Relaxed point defects in HfMgB4 (Immm)

Each is one defect in a periodic cell, named by the atoms that it adds and removes. Nearby atoms may have rearranged, and its site needn't be the most stable one. Unless it was free, the lattice is the bulk crystal's, which may come from another functional.

One interstitial H atom (B32HHf8Mg8), relaxed in r2SCAN with the lattice free:
49
Lattice="-6.2391 5.3749 0 -6.2391 -5.3749 0 0 -16.1246 7.0295" pbc="T T T"
Hf -9.372 -0.003 0.006
Hf -6.253 0.003 0.003
Hf -3.133 -0.003 0.006
Hf -0.013 -0.01 0.003
Mg -7.799 2.684 0.009
Mg -4.706 2.684 0.009
H -6.253 -2.691 0.886
B -7.81 -6.276 1.748
B -4.695 -6.276 1.748
B -10.934 -4.48 1.748
B -7.819 -4.478 1.747
B -4.686 -4.478 1.747
B -1.571 -4.48 1.748
B -7.819 -0.903 1.747
B -4.686 -0.903 1.747
B -6.253 -8.967 1.79
B -6.253 -7.164 1.79
B -6.253 -3.651 1.824
B -9.377 -3.59 1.781
B -3.128 -3.59 1.781
B -9.377 -1.791 1.781
B -3.128 -1.791 1.781
B -6.253 -1.73 1.824
Mg -3.133 -10.753 3.517
Hf -10.927 -8.066 3.527
Hf -7.811 -8.066 3.523
Hf -4.694 -8.066 3.523
Hf -1.578 -8.066 3.527
Mg -3.133 -5.378 3.517
Mg -6.253 -10.728 3.55
Mg -6.253 -5.403 3.55
B -9.366 -14.349 5.247
B -3.139 -14.349 5.247
B -9.366 -12.532 5.247
B -3.139 -12.532 5.247
B -7.811 -15.228 5.3
B -4.694 -15.228 5.3
B -6.253 -14.341 5.257
B -6.253 -12.54 5.257
B -10.93 -11.655 5.3
B -7.811 -11.653 5.3
B -4.694 -11.653 5.3
B -1.575 -11.655 5.3
B -7.814 -9.851 5.3
B -4.691 -9.851 5.3
B -6.253 -8.963 5.271
B -6.253 -7.169 5.271
Mg -7.929 -18.815 6.967
Mg -4.576 -18.815 6.967
